Relaxed structures from a DFT study of interstitial H near the interface of Hf0.5Zr0.5O2/SiO2 on Si(001)

They can include metastable forms and reference structures, such as a clean host or a free molecule. Learned potentials proposed many of the starting structures, and made any amorphous part.

A periodic cell (H9Hf34O260Si244Zr32, charge -1), relaxed in HSE06:
579
Lattice="10.8885 10.8885 0 -10.8885 10.8885 0 1.0861 -0.355 38.0228" pbc="T T T"
O -2.547 8.118 0.241
O -8.023 13.604 0.158
O 2.867 13.605 0.186
O -2.544 19.006 0.227
Si -1.399 9.265 0.282
Si -6.85 14.731 0.281
Si 4.044 14.729 0.298
Si 2.041 17.951 0.342
Si -1.401 20.158 0.264
Si 1.615 1.701 0.396
Si 2.031 7.041 0.387
Si -6.745 9.4 0.439
Si 4.123 9.387 0.44
Si 1.608 12.605 0.441
Si -3.648 6.958 0.503
Si -3.66 17.864 0.506
Si -1.693 3.568 0.614
Si -3.363 12.692 0.614
Si 7.52 12.68 0.587
Si -1.69 14.464 0.643
Si 0.273 19.033 1.534
Si 0.267 8.139 1.558
Si -8.034 10.943 1.631
Si 2.847 10.937 1.639
Si 3.048 5.449 1.728
Si -5.226 8.182 1.747
Si -2.383 10.903 1.732
Si 8.502 10.902 1.721
Si -5.206 13.678 1.674
Si 5.688 13.667 1.672
Si 3.038 16.354 1.707
Si 0.124 2.746 1.836
Si -2.549 5.376 1.815
Si 5.655 8.19 1.755
Si -2.559 16.279 1.817
Si 0.12 13.648 1.874
Si -1.079 6.789 3.007
Si -9.34 9.53 2.997
Si 1.546 9.528 3.009
Si -6.6 12.27 2.99
Si 4.288 12.266 2.989
Si -1.076 17.688 2.997
Si 1.573 4.145 3.064
Si -6.533 6.8 3.122
Si 4.361 6.796 3.132
Si -3.836 9.566 3.053
Si 7.052 9.571 3.052
Si 1.578 15.053 3.069
Si -1.085 1.292 3.19
Si -3.946 4.106 3.166
Si -1.088 12.181 3.208
Si -3.951 15.003 3.169
Si -2.522 2.705 4.438
Si 0.233 5.479 4.443
Si -7.96 8.189 4.386
Si -2.465 8.162 4.376
Si 2.93 8.187 4.39
Si -5.241 10.914 4.387
Si 5.647 10.914 4.389
Si -7.946 13.627 4.385
Si -2.527 13.599 4.443
Si 2.943 13.632 4.379
Si 0.23 16.379 4.442
Si -2.463 19.054 4.372
Si -5.233 5.468 4.535
Si -10.614 10.833 4.492
Si 0.275 10.834 4.502
Si -5.23 16.359 4.548
Si -1.142 4.09 5.774
Si 4.265 4.083 5.808
Si -3.82 6.836 5.803
Si 1.584 6.842 5.781
Si -6.589 9.544 5.761
Si -1.137 9.498 5.798
Si 4.3 9.543 5.763
Si -9.269 12.258 5.788
Si -3.893 12.253 5.783
Si 1.621 12.264 5.788
Si 6.997 12.251 5.781
Si -1.142 14.983 5.774
Si 4.264 14.972 5.803
Si -3.813 17.728 5.807
Si 1.583 17.735 5.781
Si -1.137 20.388 5.796
Si 0.225 2.727 7.132
Si 2.925 5.476 7.139
Si -5.214 8.193 7.137
Si 5.676 8.194 7.139
Si -2.509 10.889 7.114
Si 8.375 10.885 7.114
Si -5.238 13.619 7.142
Si 0.226 13.619 7.132
Si 5.648 13.618 7.137
Si 2.922 16.361 7.136
Si -2.485 5.449 7.162
Si 0.222 8.159 7.164
Si -7.923 10.906 7.16
Si 2.965 10.909 7.159
Si -2.481 16.339 7.167
Si 0.22 19.047 7.165
Si -1.163 1.364 8.473
Si -3.883 4.085 8.492
Si 1.571 4.119 8.486
Si -6.583 6.812 8.489
Si -1.134 6.811 8.531
Si 4.308 6.815 8.493
Si -9.306 9.53 8.496
Si 1.582 9.535 8.496
Si -3.847 9.55 8.498
Si 7.037 9.55 8.504
Si -6.563 12.269 8.524
Si -1.16 12.256 8.477
Si 4.324 12.27 8.523
Si -3.876 14.974 8.499
Si 1.571 15.005 8.491
Si -1.133 17.698 8.539
Si 2.963 2.791 9.832
Si 0.18 10.874 9.83
Si 11.065 10.868 9.822
Si 8.351 13.598 9.847
Si 2.962 13.674 9.838
Si -5.232 5.448 9.859
Si 0.219 5.448 9.879
Si 5.661 5.451 9.863
Si -7.926 8.182 9.857
Si -2.51 8.181 9.876
Si 2.963 8.189 9.857
Si 8.374 8.178 9.879
Si -5.178 10.915 9.866
Si 5.701 10.916 9.87
Si -2.526 13.603 9.859
Si 0.221 16.331 9.888
Si 1.568 1.385 11.058
Si 1.569 12.273 11.079
Si -1.204 4.094 11.179
Si -3.892 6.821 11.212
Si 1.592 6.829 11.211
Si 6.996 6.82 11.225
Si -6.517 9.535 11.189
Si 4.362 9.542 11.203
Si -1.192 14.98 11.206
Si 1.595 17.711 11.217
Si 4.324 4.112 11.269
Si -1.173 9.544 11.263
Si 9.712 9.542 11.26
Si -3.851 12.253 11.286
Si 7.031 12.252 11.284
Si 4.323 14.997 11.27
Si 0.166 2.659 12.405
Si -7.903 10.986 12.376
Si 2.973 10.98 12.411
Si 0.185 13.549 12.445
Si -2.545 5.468 12.566
Si 2.971 5.527 12.598
Si -5.195 8.181 12.629
Si 0.228 8.178 12.577
Si 5.686 8.186 12.636
Si -2.542 16.36 12.585
Si 2.974 16.407 12.608
Si 0.224 19.064 12.571
Si -2.549 10.855 12.697
Si 8.333 10.853 12.69
Si -5.203 13.626 12.655
Si 5.683 13.624 12.659
Si 1.519 4.051 13.668
Si -9.205 9.617 13.703
Si 1.541 14.942 13.721
Si 1.671 9.609 13.751
Si -1.157 6.823 13.922
Si -6.607 12.211 13.917
Si -1.098 12.215 13.933
Si 4.282 12.216 13.935
Si 9.782 12.226 13.907
Si -1.151 17.721 13.941
Si -6.619 6.919 14.046
Si -3.873 15.016 14.03
Si 7.02 15.02 14.021
Si 4.251 6.933 14.052
Si -3.878 9.484 14.146
Si 7.01 9.487 14.152
Si 2.61 2.536 15.028
Si 0.048 5.183 15.048
Si 0.567 0.196 15.109
Si 2.628 13.419 15.087
Si 0.046 16.078 15.075
Si -2.163 2.973 15.189
Si -7.605 8.78 15.181
Si 3.286 8.794 15.23
Si -5.791 10.408 15.217
Si 5.107 10.415 15.23
Si 0.564 11.078 15.171
Si -2.163 13.857 15.197
Si -5.021 5.767 15.329
Si 5.852 5.777 15.314
Si -2.64 7.855 15.465
Si 8.243 7.86 15.482
O 1.564 1.403 15.575
O 1.566 12.29 15.591
O -1.041 4.087 15.65
O -1.05 14.979 15.661
O -3.818 6.774 15.771
O 7.066 6.773 15.751
H 0.844 5.806 16.126
H 0.82 16.699 16.17
O 3.017 3.412 16.333
O 3.037 14.201 16.445
O -2.707 13.089 16.53
O 8.163 13.104 16.52
O 0.288 21.111 16.476
O 0.338 10.275 16.582
H -5.517 10.83 16.62
H 5.391 10.84 16.63
O 2.477 19.53 16.63
O 5.123 5.434 16.727
O 2.519 8.698 16.706
O 5.154 16.265 16.735
O -1.959 8.126 16.94
O -2.011 19.002 16.982
Si 1.265 20.245 17.458
Si 1.311 9.401 17.563
Si 2.57 3.434 17.888
O -4.413 14.461 17.875
O -0.84 5.958 17.976
Si -3.03 13.632 18.023
Si 7.87 13.614 18.031
Si 2.567 14.292 17.993
O 6.454 14.396 17.958
O -0.884 16.838 18.021
O 1.063 4.043 18.055
Si 5.312 4.661 18.124
O 1.055 14.921 18.089
Si -1.084 7.544 18.192
O 0.357 8.277 18.22
Si 5.318 15.528 18.158
Si -1.11 18.428 18.22
O 0.337 19.141 18.175
O -8.267 12.809 18.407
O -1.668 3.528 18.468
O -1.672 14.4 18.497
O 3.818 4.209 18.596
Si -0.392 4.539 18.635
O -8.968 10.294 18.587
O 2.607 12.83 18.646
O 3.818 15.116 18.644
O 1.983 10.295 18.729
Si -0.401 15.421 18.667
O -3.438 12.444 19.006
O 7.559 12.387 19.004
O -4.938 5.573 19.316
O 5.92 5.57 19.312
Si -8.861 11.691 19.384
O -1.856 7.774 19.62
Si 2.036 11.669 19.603
O -1.815 18.723 19.675
O 0.541 1.332 19.809
O 6.699 10.107 20.014
O -4.288 10.16 20.025
O 0.511 12.109 19.959
O -0.182 4.758 20.21
O -0.184 15.654 20.236
Si -3.425 11.51 20.316
Si 7.577 11.456 20.317
O -1.845 11.189 20.549
O 9.172 11.162 20.554
O -7.947 11.52 20.687
Si -4.521 5.217 20.849
Si -4.541 16.113 20.84
O 2.898 11.522 20.949
Si -0.425 1.076 21.061
O -3.078 4.552 21.103
Si -0.552 11.927 21.138
O -3.088 15.49 21.126
Si -1.656 8.011 21.222
Hf -4.879 8.803 21.318
Hf 5.971 8.847 21.332
Si -1.697 18.942 21.285
O -4.516 6.693 21.532
O 6.319 6.706 21.513
O -5.63 15.066 21.469
O 5.239 15.103 21.467
O -0.468 8.962 21.565
O 3.259 5.79 21.726
O -6.754 8.292 21.667
O 7.079 12.123 21.682
O -3.923 12.211 21.677
O 3.229 16.732 21.699
Zr -1.18 4.519 21.837
O -0.595 19.949 21.755
O -0.824 2.429 21.929
O -0.872 13.332 21.947
Zr -1.18 15.382 21.863
O 4.13 8.272 21.967
O -2.985 8.572 22.033
O 2.772 3.209 22.082
O -1.547 6.606 22.078
O 7.815 8.592 22.062
O -1.56 17.526 22.1
O 1.568 18.701 22.137
Si 3.855 4.373 22.213
O 1.554 7.716 22.206
O 2.834 14.108 22.248
Si 3.858 15.345 22.242
O 0.434 0.392 22.272
Si 3.05 18.203 22.342
Si 3.013 7.205 22.441
O 0.061 11.17 22.433
O 5.372 10.309 22.599
Hf -7.989 12.009 22.588
O -5.183 10.077 22.803
Hf 3.148 11.987 22.877
O 0.357 4.844 23.202
Zr 0.68 9.237 23.174
O 0.381 15.718 23.185
Zr 0.749 20.196 23.157
O -8.195 10.053 23.278
Zr -3.309 6.717 23.378
Zr 7.549 6.669 23.36
O 2.564 10.003 23.365
O -6.23 12.544 23.462
Hf -4.325 11.778 23.571
Hf 6.523 11.783 23.574
O 4.885 12.874 23.611
O 1.559 1.949 23.817
O -4.454 5.096 23.79
O 1.559 12.742 23.766
O 3.839 4.515 23.887
O 3.798 15.615 23.881
O -2.053 15.807 23.938
O -4.465 15.939 23.865
Hf -0.466 1.65 23.987
O -2.07 4.923 23.965
Hf -0.479 12.442 24.038
O 8.369 12.935 24.022
O 3.371 18.272 24.023
O 3.323 7.172 24.099
O 5.846 7.628 24.094
O -2.472 12.853 24.081
O -4.986 7.685 24.178
Zr 4.425 9.211 24.162
Hf 1.853 14.75 24.222
Hf 1.805 3.919 24.257
Zr -6.436 9.36 24.333
O 0.555 7.828 24.718
O 10.633 10.717 24.735
Zr -0.475 16.967 24.741
O 0.578 18.795 24.688
Zr -0.522 6.037 24.84
O -0.309 10.625 24.844
O -2.181 18.36 24.806
O -2.157 7.479 24.864
O 6.216 10.151 24.895
Zr 7.467 14.558 25.001
Hf 5.034 16.877 25.012
Hf 5.002 5.937 25.068
Zr -3.42 14.586 25.068
O 3.701 11.291 25.18
O 0.035 3.137 25.322
O -4.793 10.333 25.307
O -7.317 11.2 25.288
O -4.525 12.903 25.254
O 0.106 13.994 25.317
O 1.369 16.437 25.465
O 1.33 5.502 25.552
O 6.538 12.557 25.603
Zr -6.49 13.081 25.66
O 2.704 13.921 25.931
O 5.558 14.939 25.868
O 2.629 3.108 25.981
O 3.646 8.767 26.044
Zr 4.565 13.095 26.047
Hf 2.125 18.285 26.023
Hf 2.105 7.326 26.098
O -5.356 15.025 26.085
O -7.193 8.804 26.189
O -4.149 6.13 26.322
O 6.687 6.337 26.355
O 8.626 9.742 26.527
O 3.69 16.98 26.505
O 3.715 6.081 26.587
O -1.095 16.933 26.63
O -1.177 5.944 26.707
Hf 8.295 7.61 26.823
O -2.376 9.73 26.782
Hf 10.503 10.483 26.815
Zr 6.794 10.618 26.774
O -2.912 3.647 26.917
Hf -2.639 7.531 26.877
Hf -0.455 10.427 26.873
O 1.249 20.066 26.946
O 1.418 0.836 26.956
O 1.189 9.104 26.954
Zr 2.981 10.43 26.968
O 1.441 11.656 26.959
O -2.911 14.686 26.964
Zr -7.92 10.531 27.071
O -0.949 12.37 27.119
O 9.912 12.382 27.087
Hf 0.888 2.77 27.245
Hf 0.914 13.583 27.177
Zr -4.262 10.395 27.265
O -6.268 12.009 27.392
O 4.791 11.464 27.451
O 6.54 8.807 27.661
O -4.347 8.44 27.768
Zr 6.433 15.578 27.838
Zr -4.422 15.867 27.929
O 1.874 6.887 28.139
O -3.629 12.127 28.113
O 5.026 13.979 28.058
O 1.762 17.777 28.053
O -0.958 18.838 28.112
O -0.982 7.847 28.157
O -0.475 14.831 28.247
O -0.568 3.922 28.315
O 7.338 11.889 28.274
O 2.21 3.781 28.44
Hf -2.03 13.435 28.423
O 2.303 14.545 28.366
Zr 3.138 16.362 28.447
Hf 8.846 13.346 28.465
O 4.862 3.789 28.596
Zr 3.342 5.481 28.598
O -3.023 6.155 28.648
O -2.861 17.082 28.58
Hf -0.931 16.778 28.781
O 5.068 16.843 28.767
Hf -1.05 5.843 28.9
O 5.193 6.449 28.91
O 2.758 9.65 28.947
O 10.593 10.376 28.905
O -8.151 9.71 29.047
O -0.314 10.302 28.956
Zr 0.774 8.473 29.065
Zr 0.751 19.455 29.066
Zr -5.292 12.89 29.191
O -5.344 10.579 29.297
Zr 5.651 12.522 29.322
O 0.895 1.878 29.436
Hf 5.779 8.332 29.489
O 0.874 12.748 29.481
O 7.236 14.28 29.462
O -3.607 14.389 29.453
Hf -4.802 7.577 29.636
O 5.399 10.432 29.841
O 3.708 12.322 29.959
O -7.094 12.37 30.022
O 0.13 6.908 30.234
O 0.157 17.83 30.186
Hf 2.355 2.92 30.305
O -1.69 12.745 30.313
Hf 2.35 13.798 30.293
Hf -6.926 10.286 30.42
O 9.235 12.748 30.365
O 2.843 15.94 30.378
O 2.917 5.102 30.484
O 7.378 8.174 30.495
O -3.298 8.498 30.463
Hf 3.523 10.305 30.618
Zr -0.05 11.365 30.653
Zr 10.886 11.384 30.691
H -4.427 6.212 30.773
O -1.322 15.515 30.843
O -1.386 4.663 30.855
O -6.212 8.396 30.851
O 4.391 8.443 30.994
O 0.922 9.342 30.974
O 0.734 20.257 30.983
O 5.832 13.342 31.338
O -5.026 13.427 31.316
Zr -2.974 14.148 31.466
Zr 7.898 14.083 31.497
O 1.887 0.95 31.699
O 1.048 3.72 31.701
O 1.957 11.718 31.704
O 1.079 14.546 31.76
Si -3.114 8.511 32.05
Si -0.325 4.497 32.053
Si 7.717 8.396 32.051
O 3.529 14.271 32.117
Si -0.283 15.366 32.057
O 3.498 3.369 32.17
O -3.785 15.849 32.18
O 2.462 18.113 32.246
Hf 0.255 18.736 32.217
Hf 0.292 7.856 32.254
O -1.723 18.705 32.331
O -3.721 4.795 32.383
O 2.404 7.193 32.376
O -1.678 7.922 32.387
O 7.492 9.946 32.412
O -1.01 11.029 32.388
O 9.885 11.035 32.415
O -7.564 9.856 32.545
O -3.442 10.021 32.525
Zr 2.544 16.08 32.497
Zr 2.497 5.167 32.558
Si -6.043 13.495 32.587
Si 4.827 13.47 32.614
O 0.32 5.805 32.734
O 0.388 16.694 32.676
O -4.311 7.642 32.844
O 3.213 9.825 32.805
O 7.78 12.577 32.761
O -3.057 12.658 32.757
O 6.511 7.607 32.891
O -6.585 12.008 32.946
Hf -6.76 7.952 32.958
Si 8.413 11.131 33.045
Si -8.093 11.352 32.959
O 4.238 12.011 33.024
O 4.809 16.87 33.021
O 4.764 5.949 33.076
Hf 4.08 7.936 33.05
Si -2.464 11.198 33.063
Si 2.742 11.348 33.099
O -1.069 3.536 33.161
Si -4.43 5.986 33.173
Si 6.406 5.951 33.211
O -1.067 14.495 33.209
O -5.442 14.202 33.933
O 5.405 14.188 33.954
O 0.327 19.604 34.006
O 0.376 8.708 34.052
O -8.846 11.574 34.356
O 1.92 11.664 34.42
O 2.449 5.219 34.525
O 2.483 16.159 34.458
O -3.668 5.938 34.628
O -3.651 16.735 34.612
O 8.25 10.933 34.666
O -2.548 11.027 34.688
Si -0.863 3.395 34.81
O 3.458 18.574 34.819
O 3.458 7.626 34.925
Si -0.864 14.353 34.856
O 0.657 2.794 35.147
O 0.648 13.777 35.219
O 3.511 2.503 35.415
O -1.227 4.874 35.356
O -1.552 7.447 35.377
O 8.833 13.363 35.361
O -2.073 13.459 35.413
O -1.195 15.831 35.409
O -1.585 18.367 35.358
Si -0.093 19.046 35.446
Si 2.003 1.862 35.484
Si 2.49 6.467 35.546
Si -0.072 8.14 35.479
O 3.49 13.411 35.465
Si -5.762 13.679 35.454
Si 5.114 13.673 35.477
Si 2.507 17.412 35.476
Si -2.349 6.053 35.566
O -4.654 12.48 35.623
O 6.215 12.465 35.629
Si 1.967 12.823 35.559
Si -2.36 16.964 35.578
Si 7.823 12.126 35.664
Si -3.041 12.184 35.689
O 1.005 17.92 35.815
O 0.998 7.001 35.883
O -0.045 9.23 36.718
O -5.451 14.688 36.705
O 5.444 14.679 36.722
O -0.055 20.122 36.696
O 2.956 16.844 36.936
O 1.921 1.191 36.965
O 2.929 5.893 37.007
O 1.885 12.125 37.022
O -2.951 5.97 37.077
O -2.993 16.902 37.074
O -2.723 11.713 37.191
O 8.154 11.68 37.173
H -0.135 3.638 37.304
H -5.008 9.628 37.259
H 5.852 9.605 37.251
H -0.125 14.532 37.337
O -6.752 7.928 37.982
O 4.122 7.903 38.001
